Relaxed structures: amorphous Si61N31O8 at 2.295 g/cm³

A learned potential made each cell by melting and quenching, and DFT then relaxed it at 0 K.

A cell of the glass, at a fixed density (N30O8Si60), relaxed in r2SCAN+rVV10:
98
Lattice="11.7347 0 0 0 11.7347 0 0 0 11.7347" pbc="T T T"
N 5.712 5.716 0.175
Si 5.224 2.494 0.328
Si 0.294 4.409 0.299
Si 8.38 10.34 0.386
Si 7.316 5.367 0.51
Si 1.598 2.409 0.576
N 10.25 4.041 0.599
N 4.117 7.591 0.57
N 8.154 6.847 0.664
N 10.692 7.699 0.722
Si 2.763 8.599 0.734
Si 0.57 7.3 0.916
Si 4.191 5.855 0.999
Si 2.831 10.908 1.144
N 0.696 5.681 1.434
Si 4.514 0.729 1.755
Si 9.451 7.118 1.772
N 7.64 4.354 1.893
N 1.513 8.28 1.951
Si 9.34 4.221 2.19
Si 6.196 3.453 2.422
Si 2.797 2.076 2.641
N 1.801 10.822 2.556
N 10.005 5.725 2.703
Si 7.957 10.972 2.733
Si 11.723 5.532 3.019
Si 9.406 9.022 3.139
Si 0.922 9.445 3.079
N 10.92 9.953 3.05
N 6.858 2.084 3.333
Si 4.416 5.244 3.332
N 11.669 1.081 3.442
N 9.69 3.026 3.369
Si 6.044 0.469 3.505
N 0.597 4.007 3.517
N 9.011 0.344 3.662
Si 1.561 0.415 3.65
Si 10.624 11.501 3.89
Si 8.442 1.99 4.018
Si 11.309 2.691 3.983
Si 2.405 3.969 3.963
O 0.415 6.722 4.034
N 6.605 7.935 4.458
N 1.27 9.118 4.798
Si 5.069 7.566 4.946
Si 7.901 8.882 4.862
Si 0.798 7.56 5.388
N 11.039 11.033 5.528
Si 1.027 10.741 5.557
N 8.337 2.419 5.712
N 2.29 3.885 5.699
N 11.373 2.648 5.753
Si 5.926 0.06 6.012
O 1.887 6.655 6.228
O 11.21 7.659 6.335
Si 9.879 2.074 6.527
Si 7.786 10.391 6.617
Si 6.904 2.084 6.722
Si 1.106 2.986 6.673
O 5.858 3.387 6.808
Si 9.91 11.49 6.769
Si 2.314 5.199 6.853
Si 4.797 8.507 7.368
Si 2.074 11.647 7.466
N 1.922 1.716 7.581
Si 4.306 10.877 7.602
N 3.85 5.388 7.692
N 1.01 4.374 7.767
Si 4.745 3.892 7.946
Si 10.748 7.521 7.886
O 9.391 8.331 8.13
O 10.619 5.97 8.346
Si 7.955 9.052 8.69
Si 9.942 2.181 8.762
Si 3.241 2.315 8.751
Si 3.895 6.843 8.817
O 0.274 8.068 8.773
Si 7.68 1.538 9.017
Si 11.609 4.829 8.979
Si 10.586 11.691 9.041
O 5.669 4.131 9.297
Si 1.032 11.033 9.478
N 10.478 3.64 9.571
Si 4.418 0.551 9.774
Si 8.462 11.127 9.873
Si 0.475 8.914 10.162
Si 6.623 3.204 10.282
Si 2.156 6.184 10.441
N 0.628 5.256 10.473
Si 9.459 3.919 10.872
N 7.855 4.35 10.871
Si 5.364 7.23 11.017
Si 2.235 0.46 11.05
Si 3.244 3.455 11.093
N 1.553 7.786 11.212
Si 7.671 8.202 11.182
Si 10.133 8.944 11.329
N 3.116 5.193 11.508

A cell of the glass, at a fixed density (N32O8Si62), relaxed in r2SCAN+rVV10:
102
Lattice="11.8803 0 0 0 11.8803 0 0 0 11.8803" pbc="T T T"
Si 9.552 8.299 0.003
Si 1.17 6.454 0.145
Si 11.873 8.512 0.173
Si 2.991 7.795 0.528
Si 3.279 3.692 0.659
Si 5.693 11.104 0.803
O 4.094 10.749 1.003
Si 10.485 0.284 1.098
Si 0.907 4.348 1.119
Si 6.989 8.464 1.111
Si 4.756 6.287 1.203
N 8.678 8.248 1.514
O 5.937 0.629 1.598
N 6.592 10.001 1.782
N 6.167 7.163 1.886
O 1.726 11.439 1.92
Si 3.197 10.921 2.361
Si 0.053 8.996 2.479
Si 0.223 11.33 2.686
Si 2.215 8.222 2.781
Si 3.876 3.135 2.984
Si 5.462 0.763 3.164
Si 9.13 8.302 3.169
O 3.954 0.135 3.279
O 10.735 8.173 3.302
O 3.085 9.571 3.268
Si 4.226 5.391 3.373
O 5.281 2.334 3.459
Si 6.9 10.127 3.478
Si 0.61 4.467 3.555
Si 6.503 7.141 3.564
N 8.224 7.031 3.982
N 8.568 9.813 3.966
Si 2.201 6.198 4.101
N 6.074 8.741 4.201
N 6.451 11.652 4.189
Si 1.976 2.554 4.268
N 5.605 5.915 4.348
Si 0.887 0.394 4.853
Si 11.18 5.201 5.736
Si 8.519 6.828 5.669
Si 8.803 9.95 5.695
Si 6.054 8.773 5.9
Si 6.491 11.695 5.943
N 10.225 6.697 6.009
Si 5.747 5.838 6.067
N 10.341 9.555 6.23
Si 1.565 5.614 6.336
N 7.506 5.648 6.4
N 7.869 8.493 6.398
Si 1.816 3.27 6.516
N 5.574 10.288 6.518
N 8.124 11.331 6.524
N 5.914 1.304 6.595
Si 11.872 10.269 6.584
Si 0.052 1.677 6.683
N 5.317 7.461 6.671
Si 2.369 11.469 6.705
Si 10.235 3.193 6.954
Si 10.745 8.044 7.035
N 8.496 2.973 7.138
N 0.451 8.69 7.337
Si 4.304 0.995 7.359
N 2.918 9.898 7.419
Si 7.022 2.187 7.697
Si 7.881 4.543 7.704
Si 4.876 4.549 7.897
Si 4.536 10.204 7.946
N 6.406 3.763 8.22
Si 8.039 8.411 8.217
Si 0.635 0.115 8.322
Si 3.303 2.884 8.268
Si 1.926 8.706 8.297
Si 2.573 6.386 8.389
Si 5.332 7.423 8.422
N 9.671 7.922 8.382
Si 8.254 11.456 8.355
N 4.302 6.054 8.732
N 4.682 11.741 8.673
N 7.234 0.911 8.923
N 9 5.088 8.869
N 6.98 7.218 8.918
N 7.616 9.921 8.951
Si 10.557 4.23 9.082
N 5.011 9.003 9.094
N 11.333 5.846 9.229
Si 9.781 6.555 9.42
Si 10.4 11.66 9.441
Si 5.788 0.46 9.845
Si 1.015 5.492 9.934
Si 6.357 9.571 10.149
Si 1.823 0.133 10.435
O 5.024 1.689 10.592
Si 3.386 2.097 10.617
Si 7.171 6.738 10.687
Si 1.811 9.469 10.733
Si 0.016 3.418 10.915
N 8.995 7.029 10.864
N 6.067 11.069 10.994
Si 11.653 1.088 11.09
N 6.718 8.403 11.33
Si 9.968 10.537 11.441

A cell of the glass, at a fixed density (N30O8Si60), relaxed in r2SCAN+rVV10:
98
Lattice="11.7347 0 0 0 11.7347 0 0 0 11.7347" pbc="T T T"
N 7.704 8.395 0.089
N 4.721 3.33 0.238
Si 6.647 9.863 0.261
N 9.362 0.173 0.454
N 7.326 4.302 0.743
N 6.871 1.313 0.804
Si 0.408 4.533 0.915
Si 6.246 2.915 1.023
Si 2.164 1.198 1.2
Si 8.809 7.465 1.202
Si 4.245 8.293 1.217
Si 3.621 2.943 1.541
Si 2.361 9.616 1.502
Si 0.053 2.153 1.554
Si 6.771 11.625 1.983
Si 7.404 5.479 2.108
Si 9.197 11.369 2.18
Si 2.036 4.404 2.607
Si 5.333 6.825 2.568
Si 9.992 8.972 2.816
Si 0.66 8.91 2.948
Si 2.983 11.466 2.856
Si 5.322 2.47 3.335
Si 10.913 0.911 3.408
Si 3.491 5.849 3.705
Si 5.236 0.095 3.777
Si 0.901 11.031 4.033
Si 7.401 3.808 4.094
Si 1.838 7.517 4.526
O 9.885 8.612 4.468
Si 0.836 3.931 4.615
Si 4.195 8.112 4.66
N 4.019 4.99 5.18
Si 10.866 2.438 5.256
Si 4.157 3.242 5.309
Si 0.926 5.707 6.049
Si 10.184 8.434 6.063
Si 4.486 6.249 6.333
Si 1.22 11.332 6.33
Si 2.508 1.615 6.372
N 5.265 3.009 6.634
Si 6.588 4.157 6.58
O 9.793 6.936 6.59
O 11.728 8.778 6.559
O 9.199 9.454 6.815
Si 9.533 3.461 7.112
N 2.283 10.245 7.224
N 3.781 0.754 7.251
Si 10.563 5.637 7.283
Si 11.675 1.743 7.416
N 5.836 5.668 7.36
Si 2.421 6.68 7.527
N 0.018 0.003 7.59
N 7.842 3.3 7.552
Si 1.311 8.835 7.606
N 1.548 2.392 7.689
Si 4.812 1.918 7.888
O 7.249 10.458 8.114
N 10.44 2.54 8.33
Si 8.678 9.736 8.314
Si 3.27 11.23 8.326
N 6.127 1.104 8.601
Si 7.258 2.339 8.948
Si 5.841 6.161 9.083
N 4.586 10.365 9.108
O 9.812 10.6 9.093
Si 11.423 10.854 9.085
Si 6.181 11.171 9.123
N 3.967 2.779 9.166
O 8.509 8.37 9.178
N 0.649 9.342 9.168
Si 2.318 2.261 9.25
N 5.803 7.868 9.471
N 2.486 0.469 9.585
Si 2.907 6.115 9.739
Si 10.716 5.267 9.76
N 4.5 5.425 9.936
N 8.387 1.593 9.976
Si 9.87 2.488 9.989
N 6.529 3.537 9.965
N 7.352 6.037 10.02
Si 4.522 8.852 10.069
Si 7.42 7.742 10.212
N 2.99 7.89 10.223
Si 4.832 3.748 10.291
N 9.405 4.147 10.316
Si 1.219 4.314 10.406
Si 1.443 8.705 10.587
N 0.033 11.712 10.556
N 6.938 11.005 10.685
Si 7.742 4.55 10.759
Si 1.717 11.658 11.026
Si 7.903 0.602 11.304
O 0.445 7.686 11.417
Si 10.767 1.003 11.529
N 1.95 10.02 11.574
Si 10.935 6.592 11.719
N 5.041 9.204 11.712

A cell of the glass, at a fixed density (N32O8Si62), relaxed in r2SCAN+rVV10:
102
Lattice="11.8803 0 0 0 11.8803 0 0 0 11.8803" pbc="T T T"
Si 2.057 10.969 0.014
Si 10.325 0.266 0.109
Si 4 2.756 0.112
Si 10.715 4.124 0.213
Si 2.204 6.875 0.187
Si 11.797 6.284 0.463
Si 6.805 5.39 0.557
Si 11.683 2.003 0.74
Si 8.951 5.311 1.326
Si 5.512 0.069 1.482
Si 6.282 7.436 1.738
Si 5.574 2.362 1.955
Si 9.913 9.072 2.123
Si 2.636 10.274 2.092
Si 2.268 8.001 2.198
Si 11.792 7.63 2.433
Si 8.542 7.232 2.658
Si 4.832 10.481 3.179
O 1.772 10.969 3.332
Si 5.7 8.366 3.967
Si 2.908 7.584 4.373
Si 0.25 6.563 4.497
O 11.063 5.285 4.623
N 4.09 11.156 4.617
N 1.945 6.193 4.791
N 4.56 7.286 4.807
Si 2.424 10.713 4.81
Si 7.866 6.996 5.027
N 7.016 8.573 5.248
N 2.262 9.003 5.188
N 6.801 5.566 5.274
O 1.476 3.737 5.707
N 4.157 4.527 5.697
Si 5.173 5.99 5.792
Si 2.482 4.997 5.892
N 11.785 7.618 5.887
N 6.472 2.66 5.976
N 9.102 3.723 6.038
Si 10.201 5.038 5.995
N 1.643 11.654 6.032
Si 4.702 11.717 6.102
Si 7.403 4.128 6.155
Si 11.849 10.922 6.222
N 6.448 11.551 6.234
N 9.059 6.505 6.31
N 3.993 1.441 6.376
Si 4.772 3 6.417
Si 1.038 8.838 6.423
O 11.274 2.311 6.498
Si 6.967 9.841 6.617
N 8.879 0.945 6.821
Si 7.141 1.188 6.801
Si 0.901 2.761 6.881
Si 2.361 1.032 7.012
Si 9.754 2.432 7.047
Si 10.65 7.024 6.96
O 2.227 5.555 7.425
N 5.184 6.381 7.519
N 8.495 9.989 7.54
N 5.671 9.257 7.666
N 7.252 4.689 7.81
N 11.146 11.241 7.849
Si 4.207 10.262 7.882
Si 9.418 11.479 7.868
N 4.769 3.425 8.112
Si 8.303 5.991 8.099
O 0.789 3.573 8.298
Si 5.622 4.916 8.433
N 7.639 7.525 8.43
Si 5.895 7.723 8.403
N 10.344 7.826 8.444
N 6.84 1.614 8.472
Si 2.155 9.153 8.549
N 9.584 2.724 8.731
Si 1.477 4.977 8.743
Si 8.843 8.742 8.741
Si 5.293 2.075 9.127
Si 0.482 10.843 9.112
O 0.296 5.987 9.212
N 9.425 5.462 9.306
Si 2.196 0.567 9.362
Si 8.285 1.752 9.374
N 8.877 0.12 9.453
Si 10.723 6.587 9.624
Si 4.445 11.821 9.593
O 2.487 4.713 9.952
Si 9.463 3.865 10.058
N 5.476 7.55 10.083
N 9.011 9.367 10.378
Si 5.496 5.846 10.556
N 5.312 2.666 10.747
N 8.09 2.854 10.713
Si 8.466 11.012 10.806
Si 2.87 8.878 10.906
N 10.777 7.189 11.193
Si 3.416 5.023 11.306
Si 11.745 10.468 11.347
Si 6.012 10.91 11.281
Si 5.246 8.658 11.445
Si 1.943 1.48 11.514
Si 10.191 8.765 11.639
Si 6.686 3.013 11.767

A cell of the glass, at a fixed density (N30O8Si60), relaxed in r2SCAN+rVV10:
98
Lattice="11.7347 0 0 0 11.7347 0 0 0 11.7347" pbc="T T T"
Si 9.991 7.879 0.024
O 10.799 3.921 0.077
Si 6.083 1.198 0.626
O 10.627 6.473 0.562
Si 9.651 10.742 0.601
Si 6.217 9.182 0.896
Si 7.615 5.366 1.037
Si 0.126 11.431 1.134
N 10.282 9.125 1.225
Si 5.407 4.803 1.287
Si 10.511 5.011 1.259
Si 2.213 0.628 1.425
Si 7.407 11.138 1.447
Si 1.971 7.131 1.696
N 8.952 4.929 2.051
O 11.656 4.809 2.385
Si 5.407 2.654 2.46
Si 4.088 6.376 2.596
Si 11.298 9.208 2.72
N 1.156 8.321 2.818
N 0.003 10.898 2.816
Si 5.186 8.461 2.899
N 2.383 0.478 3.146
O 7.134 11.294 3.076
N 3.917 9.487 3.665
Si 3.512 1.707 3.759
Si 8.614 5.024 3.78
N 6.68 8.682 3.88
Si 11.54 4.792 4.013
N 4.185 5.287 4.015
Si 2.324 8.84 4.038
N 10.181 8.829 3.978
Si 1.061 11.468 4.072
N 2.339 2.892 4.345
N 7.211 5.902 4.273
N 8.374 3.425 4.437
N 10.112 5.742 4.396
Si 6.741 10.344 4.354
N 11.202 3.187 4.531
Si 6.747 2.793 4.601
N 1.289 5.352 4.716
Si 2.843 4.498 4.776
Si 10.184 7.355 4.949
Si 5.641 5.456 5.017
Si 7.153 7.485 5.027
N 1.446 10.035 4.954
Si 4.583 10.234 5.212
N 0.52 0.822 5.328
Si 0.898 2.519 5.278
Si 9.692 2.818 5.326
N 2.71 7.653 5.254
N 6.597 1.257 5.431
Si 9.331 9.582 5.351
N 7.982 10.595 5.508
Si 4.79 0.926 5.648
N 9.437 1.142 5.667
N 5.886 3.869 5.695
N 8.71 7.927 5.726
Si 1.359 6.705 5.796
N 5.607 7.01 5.84
N 11.674 7.67 5.776
Si 7.926 0.453 6.22
Si 0.366 9.359 6.17
N 10.654 10.382 6.217
Si 10.863 0.383 6.32
Si 4.166 8.006 6.257
N 3.381 4.255 6.433
Si 4.662 3.128 6.734
O 9.882 3.505 6.829
N 0.902 3.278 6.895
N 1.73 6.144 7.378
Si 2.059 4.438 7.538
Si 11.146 2.982 7.723
N 11.03 1.243 7.853
Si 2.795 7.362 8.142
Si 1.182 9.119 8.321
Si 7.516 0.075 8.766
Si 5.414 10.583 8.852
Si 4.544 2.68 9.102
O 11.162 3.775 9.145
Si 3.749 0.494 9.387
Si 11.356 0.518 9.398
Si 1.667 11.141 9.363
Si 2.797 4.211 9.78
Si 11.062 8.94 9.9
Si 9.564 10.833 9.928
Si 6.61 2.031 10.162
Si 3.548 6.476 10.178
Si 5.907 6.24 10.464
O 11.506 1.688 10.577
Si 11.699 3.298 10.618
O 1.547 3.675 10.758
Si 6.903 4.237 10.889
Si 4.683 9.77 11.025
Si 1.096 9.871 11.237
Si 2.873 8.273 11.625
Si 4.032 0.246 11.699
Si 7.521 7.475 11.73

A cell of the glass, at a fixed density (N32O8Si62), relaxed in r2SCAN+rVV10:
102
Lattice="11.8803 0 0 0 11.8803 0 0 0 11.8803" pbc="T T T"
O 4.601 2.931 0.179
O 4.234 5.514 0.203
Si 8.653 5.371 0.405
N 1 6.043 0.406
N 6.483 0.984 0.481
O 2.153 3.734 0.467
Si 7.441 9.497 0.479
Si 10.313 9.538 0.535
N 10.951 11.153 0.488
Si 3.682 4.132 0.793
Si 0.695 4.408 0.799
Si 7.104 7.07 0.98
Si 2.579 8.494 1.019
Si 5.563 2.166 1.242
Si 0.456 7.522 1.168
Si 7.94 0.492 1.337
Si 0.12 0.37 1.406
Si 4.18 10.37 1.392
O 6.558 3.337 1.846
N 7.843 10.698 1.811
N 9.101 4.47 1.938
Si 1.928 10.781 1.954
N 9.883 9.04 2.122
N 0.062 4.15 2.42
O 3.787 4.085 2.431
O 4.615 1.615 2.466
N 8.432 1.574 2.636
Si 7.963 3.309 2.664
N 11.32 1.226 2.836
Si 10.663 7.625 2.84
Si 4.357 8.448 2.839
O 2.018 2.177 2.86
Si 10.463 5.111 2.879
Si 8.778 9.977 3.137
Si 3.549 2.634 3.175
Si 6.3 6.983 3.249
Si 0.467 2.619 3.318
Si 9.732 1.038 3.685
Si 1.399 10.133 4.199
N 9.474 11.213 4.193
N 7.672 3.927 4.285
Si 7.949 8.138 4.4
N 10.359 4.966 4.643
O 3.883 2.777 4.748
Si 11.642 8.393 4.799
Si 3.534 9.552 4.791
Si 6.378 5.046 4.878
N 9.682 2.165 5.028
Si 9.121 3.832 5.258
Si 11.594 6.021 5.481
Si 0.887 2.544 5.661
Si 4.183 4.122 5.715
Si 1.066 0.054 5.798
Si 9.956 10.768 5.889
Si 1.778 4.745 6.076
N 10.639 9.145 6.091
N 11.213 0.038 6.164
Si 4.689 11.107 6.162
Si 10.731 1.671 6.348
Si 7.851 7.84 6.754
N 8.756 4.253 6.925
Si 7.409 5.483 7.111
N 11.11 6.574 7.089
Si 3.643 9.163 7.099
N 8.722 11.106 7.127
Si 10.122 7.979 7.38
Si 2.534 11.196 7.536
N 1.677 5.332 7.708
N 9.823 1.815 7.816
Si 7.587 9.915 7.935
Si 4.35 0.825 7.966
Si 4.441 3.553 8.125
Si 9.635 3.489 8.237
Si 4.566 7.339 8.249
Si 0.123 5.73 8.3
Si 9.012 0.389 8.43
N 11.079 4.36 8.74
Si 3.021 5.428 8.818
Si 6.107 11.466 9.075
Si 6.188 4.914 9.188
N 10.148 8.31 9.161
N 7.462 0.729 9.336
N 9.942 11.322 9.584
N 0.369 6.649 9.733
Si 9.178 9.699 9.677
N 9.131 3.477 9.87
Si 10.528 4.356 10.389
Si 4.316 8.175 10.408
Si 10.832 7.318 10.467
Si 7.634 3.796 10.68
Si 1.804 6.485 10.726
Si 7.469 1.495 10.937
Si 10.272 0.252 11.073
N 9.974 5.855 11.126
Si 5.425 10.165 11.148
Si 5.445 6.326 11.235
N 2.733 7.92 11.223
Si 0.058 1.843 11.385
N 8.9 9.497 11.386
N 11.583 3.546 11.509
N 8.841 0.853 11.773
N 11.336 8.295 11.804
